Relaxed surfaces of Th3FeNiN5 (C2/m)

Miller indices refer to the conventional cell with roughly a = 20.7 Å, b = 3.5 Å, c = 7.6 Å, beta = 100.6°. A slab's termination, or an adsorbate's site, needn't be the most stable one. Unless it was free, the lattice is the bulk crystal's, which may come from another functional.

A (100) slab (2 Fe, 10 N, 2 Ni and 6 Th atoms, net moment 6 μB), relaxed in r2SCAN+rVV10:
20
Lattice="3.4676 0 0 0 7.5954 0 0 0 23.8946" pbc="T T F"
N 0 1.9 7.87
N 0 5.697 7.91
Th 1.734 0.007 8.18
Th 1.734 3.788 8.181
N 0 0.02 9.939
N 0 3.779 9.941
Fe 0 1.899 9.986
Ni 0 5.697 9.95
Th 1.734 0.001 11.947
Th 1.734 3.798 11.947
N 0 5.698 11.92
N 0 1.899 11.974
Ni 0 1.9 13.944
Fe 0 5.698 13.909
N 0 3.818 13.954
N 0 7.577 13.956
Th 1.734 3.809 15.714
Th 1.734 7.59 15.714
N 0 1.9 15.984
N 0 5.696 16.025

A (100) slab with H added as an adsorbate (4 Fe, 1 H, 20 N, 4 Ni and 12 Th atoms, net moment 13.1 μB), relaxed in r2SCAN+rVV10 with the first 24 atoms held:
41
Lattice="6.9351 0 0 0 7.5954 0 0 0 23.8946" pbc="T T F"
N 0 1.9 6.62
N 3.468 1.9 6.62
N 0 5.697 6.66
N 3.468 5.697 6.66
Th 1.734 0.007 6.93
Th 5.201 0.007 6.93
Th 1.734 3.788 6.931
Th 5.201 3.788 6.931
N 0 0.02 8.689
N 3.468 0.02 8.689
Fe 0 1.899 8.736
Fe 3.468 1.899 8.736
N 0 3.779 8.691
N 3.468 3.779 8.691
Ni 0 5.697 8.7
Ni 3.468 5.697 8.7
Th 1.734 0.001 10.697
Th 5.201 0.001 10.697
N 0 1.899 10.724
N 3.468 1.899 10.724
Th 1.734 3.798 10.697
Th 5.201 3.798 10.697
N 0 5.698 10.67
N 3.468 5.698 10.67
Ni 0 1.905 12.648
N 0 3.801 12.599
Fe 0 5.689 12.619
Ni 3.468 1.88 12.69
N 3.468 3.815 12.675
Fe 3.468 5.73 12.657
N 0 7.586 12.723
N 3.468 7.58 12.685
Th 1.734 3.765 14.403
Th 5.201 3.765 14.403
Th 1.676 0.04 14.545
Th 5.259 0.04 14.545
N 0 5.579 14.538
N 0 2.014 14.618
N 3.468 5.712 14.649
N 3.468 1.861 14.747
H 0 7.574 16.253

A (100) slab with H added as an adsorbate (4 Fe, 1 H, 20 N, 4 Ni and 12 Th atoms, net moment 13 μB), relaxed in r2SCAN+rVV10 with the first 24 atoms held:
41
Lattice="6.9351 0 0 0 7.5954 0 0 0 23.8946" pbc="T T F"
N 0 1.9 6.62
N 3.468 1.9 6.62
N 0 5.697 6.66
N 3.468 5.697 6.66
Th 1.734 0.007 6.93
Th 5.201 0.007 6.93
Th 1.734 3.788 6.931
Th 5.201 3.788 6.931
N 0 0.02 8.689
N 3.468 0.02 8.689
Fe 0 1.899 8.736
Fe 3.468 1.899 8.736
N 0 3.779 8.691
N 3.468 3.779 8.691
Ni 0 5.697 8.7
Ni 3.468 5.697 8.7
Th 1.734 0.001 10.697
Th 5.201 0.001 10.697
N 0 1.899 10.724
N 3.468 1.899 10.724
Th 1.734 3.798 10.697
Th 5.201 3.798 10.697
N 0 5.698 10.67
N 3.468 5.698 10.67
Fe 0.001 5.696 12.619
Ni 0.001 1.898 12.737
Ni 3.466 1.899 12.694
N 3.468 3.817 12.721
Fe 3.468 5.696 12.678
N 3.468 7.576 12.723
N 0 3.838 12.812
N 0.001 7.555 12.812
Th 1.749 0.02 14.495
Th 5.187 0.02 14.493
Th 1.749 3.774 14.495
Th 5.187 3.774 14.494
N 3.467 1.897 14.759
N 6.933 1.897 14.83
N 3.468 5.693 14.795
N 0 5.695 15.216
H 6.932 5.698 16.254

A (100) slab (4 Fe, 20 N, 4 Ni and 12 Th atoms, net moment 11.9 μB), relaxed in r2SCAN+rVV10 with the first 24 atoms held:
40
Lattice="6.9351 0 0 0 7.5954 0 0 0 23.8946" pbc="T T F"
N 0 1.9 6.62
N 3.468 1.9 6.62
N 0 5.697 6.66
N 3.468 5.697 6.66
Th 1.734 0.007 6.93
Th 5.201 0.007 6.93
Th 1.734 3.788 6.931
Th 5.201 3.788 6.931
N 0 0.02 8.689
N 3.468 0.02 8.689
Fe 0 1.899 8.736
Fe 3.468 1.899 8.736
N 0 3.779 8.691
N 3.468 3.779 8.691
Ni 0 5.697 8.7
Ni 3.468 5.697 8.7
Th 1.734 0.001 10.697
Th 5.201 0.001 10.697
N 0 1.899 10.724
N 3.468 1.899 10.724
Th 1.734 3.798 10.697
Th 5.201 3.798 10.697
N 0 5.698 10.67
N 3.468 5.698 10.67
Ni 0 1.899 12.688
Ni 3.467 1.899 12.69
N 0 3.816 12.703
N 3.468 3.817 12.703
Fe 0 5.697 12.656
Fe 3.468 5.697 12.656
N 0 7.578 12.704
N 3.467 7.578 12.704
Th 1.733 3.808 14.46
Th 5.201 3.807 14.46
Th 1.733 7.586 14.461
Th 5.201 7.586 14.46
N 3.467 1.899 14.725
N 6.934 1.899 14.726
N 3.467 5.697 14.771
N 6.934 5.696 14.77
